Relaxed structures: Im-3m Cs(110) on Fm-3m YB12(110)

3 cells of Cs(110) on 2 of YB12(110), with [1-1-1] along [1-10]; the film is strained by −0.8% and −0.8% in the plane and +0.5% along its normal. The learned potential PET-MAD placed the film on the substrate, for up to three pairs of terminations. DFT then relaxed up to 6 Å on each side of the interface, with the rest of the substrate held and the rest of the film rigid, and the same atoms of each slab alone.

The interface (96 B, 9 Cs and 8 Y atoms), relaxed in r2SCAN+rVV10:
113
Lattice="5.2946 0 0 0 14.9755 0 0 0 34.56" pbc="T T F"
Y 0.011 0.001 6.785
Y 0.011 7.489 6.785
B 1.748 3.746 6.971
B 3.564 3.742 6.973
B 1.748 11.234 6.971
B 3.564 11.23 6.973
B 2.621 0.003 7.488
B 0.855 2.404 7.469
B 4.444 2.389 7.458
B 0.852 5.086 7.47
B 4.444 5.099 7.462
B 2.621 7.49 7.488
B 0.855 9.892 7.469
B 4.444 9.877 7.458
B 0.852 12.574 7.47
B 4.444 12.587 7.462
B 1.742 1.212 8.344
B 3.562 1.179 8.331
B 5.28 3.744 8.345
B 1.742 6.278 8.341
B 3.562 6.311 8.33
B 1.742 8.7 8.344
B 3.562 8.666 8.331
B 5.28 11.232 8.345
B 1.742 13.766 8.341
B 3.562 13.799 8.33
B 0.865 0.001 9.351
B 4.447 0.001 9.357
Y 2.648 3.743 9.363
B 0.865 7.489 9.351
B 4.447 7.489 9.357
Y 2.648 11.23 9.363
B 3.533 1.297 10.146
B 5.29 3.745 10.092
B 1.765 6.189 10.148
B 3.534 6.193 10.146
B 3.533 8.785 10.146
B 5.29 11.233 10.092
B 1.765 13.677 10.148
B 3.534 13.681 10.146
B 1.763 1.298 10.151
B 1.763 8.786 10.151
B 2.646 0.001 11.018
B 0.889 2.492 10.997
B 4.404 2.489 10.997
B 0.89 4.999 10.997
B 4.404 5 10.997
B 2.646 7.488 11.018
B 0.889 9.979 10.997
B 4.404 9.976 10.997
B 0.89 12.487 10.997
B 4.404 12.488 10.997
Y 0.022 0.001 11.903
Y 0.031 7.489 11.898
B 1.798 3.743 11.968
B 3.558 3.741 12.008
B 1.798 11.234 11.968
B 3.557 11.235 12.008
B 2.563 0.001 12.804
B 4.418 2.369 12.766
B 0.891 2.478 12.811
B 0.892 5.017 12.794
B 4.415 5.115 12.761
B 2.565 7.489 12.789
B 4.416 9.862 12.762
B 0.893 9.961 12.794
B 0.89 12.5 12.81
B 4.418 12.608 12.766
B 5.151 3.752 13.566
B 5.152 11.226 13.567
B 3.588 1.152 13.67
B 1.764 1.289 13.704
B 1.787 6.192 13.68
B 3.59 6.327 13.673
B 3.59 8.65 13.673
B 1.787 8.786 13.68
B 1.764 13.688 13.704
B 3.588 13.826 13.67
Y 2.644 3.736 14.518
Y 2.644 11.242 14.519
B 4.568 7.489 14.661
B 4.494 0.001 14.766
B 0.993 7.489 14.811
B 0.935 0.001 14.857
B 5.079 3.788 15.251
B 5.08 11.189 15.251
B 1.746 1.494 15.537
B 1.807 6.019 15.463
B 1.808 8.959 15.463
B 1.747 13.484 15.537
B 3.53 1.251 15.565
B 3.603 6.426 15.637
B 3.603 8.552 15.637
B 3.531 13.726 15.565
B 2.339 0.001 16.024
B 4.616 2.386 16.101
B 4.732 5.278 16.078
B 2.281 7.489 16.127
B 4.733 9.7 16.078
B 4.617 12.591 16.101
B 0.931 4.659 16.247
B 0.933 10.319 16.249
B 0.877 2.877 16.288
B 0.878 12.101 16.289
Cs 0.009 0 18.252
Cs 3.119 4.789 18.605
Cs 3.138 10.192 18.614
Cs 4.036 2.681 23.262
Cs 0.506 7.673 23.262
Cs 2.271 12.665 23.262
Cs 0.507 0.184 27.633
Cs 2.272 5.176 27.633
Cs 4.037 10.168 27.633

The strained slab of Im-3m Cs(110) alone (9 Cs atoms), relaxed in r2SCAN+rVV10:
9
Lattice="5.2946 0 0 0 14.9755 0 0 0 22.4" pbc="T T F"
Cs 0.56 0.21 6.826
Cs 2.325 5.202 6.826
Cs 4.09 10.194 6.826
Cs 4.09 2.706 11.203
Cs 0.56 7.698 11.203
Cs 2.325 12.69 11.203
Cs 0.561 0.209 15.574
Cs 2.326 5.201 15.574
Cs 4.091 10.192 15.574

The interface (96 B, 9 Cs and 8 Y atoms), relaxed in r2SCAN+rVV10:
113
Lattice="5.2946 0 0 0 14.9755 0 0 0 34.56" pbc="T T F"
B 0.913 2.872 6.901
B 0.915 4.621 6.9
B 0.913 10.36 6.901
B 0.915 12.109 6.9
B 2.208 -0.001 7.061
B 4.685 2.211 7.081
B 4.687 5.285 7.078
B 2.208 7.486 7.061
B 4.685 9.699 7.081
B 4.687 12.773 7.078
B 3.589 1.028 7.51
B 3.591 6.464 7.504
B 3.589 8.516 7.51
B 3.591 13.952 7.504
B 1.74 1.477 7.614
B 1.747 6.007 7.624
B 1.74 8.965 7.614
B 1.747 13.495 7.624
B 5.033 3.748 7.808
B 5.033 11.236 7.808
B 0.968 -0.001 8.41
B 0.968 7.487 8.41
B 4.539 -0.001 8.551
Y 2.646 3.742 8.632
B 4.539 7.487 8.551
Y 2.646 11.23 8.632
B 3.567 1.215 9.448
B 1.786 1.331 9.435
B 1.784 6.156 9.438
B 3.561 6.272 9.444
B 3.567 8.703 9.448
B 1.786 8.819 9.435
B 1.784 13.643 9.438
B 3.561 13.759 9.444
B 5.151 3.746 9.534
B 5.151 11.233 9.534
B 2.577 0.001 10.31
B 0.889 2.504 10.311
B 0.887 4.986 10.314
B 4.396 5.075 10.348
B 2.577 7.488 10.31
B 0.889 9.992 10.311
B 0.887 12.474 10.314
B 4.396 12.562 10.348
B 4.399 2.414 10.35
B 4.399 9.902 10.35
Y 0 0 11.202
B 1.789 3.744 11.202
B 3.506 3.744 11.202
Y 0 7.488 11.202
B 1.789 11.232 11.202
B 3.506 11.232 11.202
B 0.869 2.5 12.11
B 4.376 2.457 12.124
B 0.87 4.988 12.112
B 4.377 5.033 12.123
B 2.596 7.49 12.057
B 0.869 9.99 12.119
B 4.377 9.955 12.138
B 0.87 12.472 12.122
B 4.377 12.51 12.136
B 2.596 14.974 12.057
B 1.76 1.304 12.955
B 3.533 1.258 12.993
B 5.211 3.745 13.008
B 1.761 6.184 12.957
B 3.534 6.232 12.992
B 1.76 8.792 12.963
B 3.531 8.752 13.004
B 5.223 11.232 13.04
B 1.761 13.671 12.965
B 3.532 13.713 13.003
Y 2.623 3.744 13.719
Y 2.621 11.232 13.728
B 0.916 0.004 13.825
B 4.508 -0.001 13.795
B 0.916 7.485 13.826
B 4.508 7.489 13.795
B 1.827 1.293 14.733
B 1.826 6.196 14.734
B 1.829 8.76 14.749
B 5.102 3.745 14.766
B 5.114 11.232 14.815
B 1.828 13.706 14.75
B 3.614 1.075 14.851
B 3.613 6.414 14.851
B 3.613 8.543 14.876
B 3.612 13.921 14.875
B 0.914 2.523 15.597
B 0.913 4.966 15.599
B 0.919 9.981 15.635
B 0.917 12.486 15.64
B 2.533 0.024 15.72
B 4.544 2.351 15.671
B 4.544 5.138 15.671
B 2.532 7.465 15.72
B 4.547 9.826 15.72
B 4.545 12.639 15.716
B 1.998 3.746 16.144
B 3.653 3.744 16.058
B 1.976 11.236 16.149
B 3.657 11.231 16.089
Y 0.114 0.048 16.349
Y 0.112 7.442 16.349
Cs 2.704 9.267 18.649
Cs 2.747 13.202 18.65
Cs 0.057 3.749 18.779
Cs 1.783 1.269 22.966
Cs 3.548 6.261 22.966
Cs 0.018 11.253 22.966
Cs 0.019 3.764 27.337
Cs 1.784 8.755 27.337
Cs 3.549 13.747 27.337

The interface (96 B, 9 Cs and 8 Y atoms), relaxed in r2SCAN+rVV10:
113
Lattice="5.2946 0 0 0 14.9755 0 0 0 35.84" pbc="T T F"
B 4.66 2.069 6.929
B 4.66 9.557 6.929
B 1.001 2.271 7.001
B 1.001 9.759 7.001
B 3.627 0.932 7.392
B 3.627 8.42 7.392
B 0.039 3.433 7.469
B 0.039 10.92 7.469
B 2.006 1.119 7.569
B 2.006 8.607 7.569
Y 2.688 3.713 8.312
Y 2.688 11.201 8.312
B 4.465 7.44 8.544
B 4.465 14.928 8.544
B 0.979 7.45 8.591
B 0.979 14.938 8.591
B 5.292 3.746 9.132
B 5.292 11.234 9.132
B 3.462 1.356 9.208
B 1.839 6.111 9.184
B 3.531 6.154 9.22
B 3.462 8.844 9.208
B 1.839 13.599 9.184
B 3.531 13.641 9.22
B 1.744 1.351 9.32
B 1.744 8.839 9.32
B 0.943 4.905 10.031
B 0.943 12.393 10.031
B 2.621 0.016 10.075
B 0.875 2.557 10.128
B 4.361 2.569 10.065
B 4.407 4.933 10.06
B 2.621 7.504 10.075
B 0.875 10.045 10.128
B 4.361 10.056 10.065
B 4.407 12.421 10.06
Y 5.294 7.483 10.997
Y 5.294 14.971 10.997
B 1.792 3.745 11.079
B 3.505 3.746 11.07
B 1.792 11.233 11.079
B 3.505 11.233 11.07
B 0.878 5.044 11.839
B 2.646 7.481 11.815
B 0.878 12.532 11.839
B 2.646 14.969 11.815
B 4.424 2.447 11.85
B 0.891 2.467 11.896
B 4.408 5.036 11.856
B 4.424 9.935 11.85
B 0.891 9.955 11.896
B 4.408 12.524 11.856
B 3.532 1.244 12.719
B 0.016 3.744 12.75
B 1.741 6.251 12.717
B 3.542 6.257 12.676
B 3.534 8.733 12.72
B 0.017 11.232 12.749
B 1.74 13.742 12.71
B 3.542 13.743 12.677
B 1.749 1.254 12.776
B 1.751 8.741 12.772
B 0.813 0.025 13.614
Y 2.613 3.72 13.636
B 0.814 7.511 13.614
Y 2.616 11.209 13.64
B 4.395 0.01 13.66
B 4.398 7.499 13.655
B 3.5 6.153 14.405
B 3.503 13.633 14.401
B 0.042 3.709 14.466
B 1.708 6.301 14.511
B 3.514 8.788 14.548
B 0.051 11.196 14.463
B 1.711 13.784 14.499
B 1.715 1.168 14.643
B 3.51 1.299 14.551
B 1.719 8.662 14.637
B 4.365 4.966 15.244
B 4.374 12.452 15.244
B 0.792 5.094 15.3
B 0.799 12.584 15.295
B 2.788 7.386 15.426
B 2.791 14.856 15.422
B 0.812 2.429 15.527
B 4.345 2.529 15.464
B 0.816 9.918 15.52
B 4.353 10.013 15.462
Y 5.27 7.451 16.126
Y 5.269 14.923 16.134
B 1.607 3.781 16.191
B 1.607 11.275 16.181
B 3.425 3.783 16.276
B 3.44 11.273 16.278
B 4.266 5.077 17.065
B 3.126 6.534 17.102
B 4.281 12.557 17.091
B 3.141 14 17.101
B 2.549 4.874 17.238
B 0.678 5.034 17.158
B 2.554 12.371 17.2
B 0.679 12.52 17.158
B 1.694 13.729 17.636
B 1.691 6.237 17.702
Cs 2.54 1.904 18.746
Cs 2.288 9.605 18.799
Cs 4.66 5.82 20.077
Cs 0.659 2.654 24.115
Cs 2.424 7.646 24.115
Cs 4.189 12.637 24.115
Cs 2.425 0.156 28.486
Cs 4.19 5.148 28.486
Cs 0.66 10.14 28.486

The slab of Fm-3m YB12(110) alone (96 B and 8 Y atoms), relaxed in r2SCAN+rVV10:
104
Lattice="5.2946 0 0 0 14.9755 0 0 0 24" pbc="T T F"
B 4.66 2.069 6.606
B 4.66 9.557 6.606
B 1.001 2.271 6.678
B 1.001 9.759 6.678
B 3.627 0.932 7.069
B 0.039 3.433 7.146
B 3.627 8.42 7.069
B 0.039 10.92 7.146
B 2.006 1.119 7.246
B 2.006 8.607 7.246
Y 2.688 3.713 7.989
Y 2.688 11.201 7.989
B 4.465 7.44 8.222
B 4.465 14.928 8.222
B 0.979 7.45 8.268
B 0.979 14.938 8.268
B 5.292 3.746 8.809
B 5.292 11.234 8.809
B 3.462 1.356 8.885
B 1.839 6.111 8.861
B 3.531 6.154 8.897
B 3.462 8.844 8.885
B 1.839 13.599 8.861
B 3.531 13.641 8.897
B 1.744 1.351 8.997
B 1.744 8.839 8.997
B 4.361 2.569 9.742
B 0.943 4.905 9.709
B 4.407 4.933 9.737
B 4.361 10.056 9.742
B 0.943 12.393 9.709
B 4.407 12.421 9.737
B 2.621 0.016 9.752
B 0.875 2.557 9.805
B 2.621 7.504 9.752
B 0.875 10.045 9.805
B 3.505 3.746 10.747
Y 5.294 7.483 10.674
B 3.505 11.233 10.747
Y 5.294 14.971 10.674
B 1.792 3.745 10.756
B 1.792 11.233 10.756
B 4.424 2.447 11.527
B 0.878 5.044 11.516
B 4.408 5.036 11.533
B 2.646 7.481 11.492
B 4.424 9.935 11.527
B 0.878 12.532 11.516
B 4.408 12.524 11.533
B 2.646 14.969 11.492
B 0.891 2.467 11.573
B 0.891 9.955 11.573
B 3.543 6.268 12.334
B 3.543 13.755 12.334
B 3.526 1.237 12.416
B 0.033 3.751 12.407
B 1.743 6.253 12.438
B 3.526 8.724 12.416
B 0.032 11.239 12.407
B 1.743 13.742 12.437
B 1.73 1.227 12.454
B 1.73 8.715 12.454
Y 2.601 3.699 13.306
Y 2.601 11.187 13.307
B 0.793 0.022 13.371
B 0.792 7.51 13.372
B 4.344 7.478 13.467
B 4.345 14.966 13.466
B 3.426 6.049 14.026
B 3.429 13.538 14.027
B 0.088 3.73 14.107
B 0.087 11.217 14.107
B 3.515 1.36 14.235
B 1.675 6.307 14.24
B 3.515 8.849 14.235
B 1.676 13.793 14.239
B 1.726 1.202 14.313
B 1.726 8.69 14.312
B 4.313 4.843 14.879
B 4.315 12.333 14.881
B 0.738 5.124 15.041
B 2.924 7.376 15.04
B 0.741 12.611 15.039
B 2.923 14.863 15.04
B 4.361 2.638 15.098
B 4.361 10.125 15.098
B 0.862 2.492 15.168
B 0.862 9.98 15.167
Y 0.071 0.104 16.026
B 1.637 3.756 15.982
Y 0.072 7.595 16.027
B 1.636 11.245 15.982
B 3.462 3.779 16.063
B 3.46 11.267 16.063
B 4.339 5.147 16.686
B 3.175 6.568 16.72
B 4.336 12.632 16.691
B 3.173 14.055 16.722
B 2.567 4.907 16.9
B 0.733 5.104 16.911
B 2.567 12.395 16.901
B 0.731 12.591 16.908
B 1.779 6.286 17.374
B 1.776 13.773 17.371
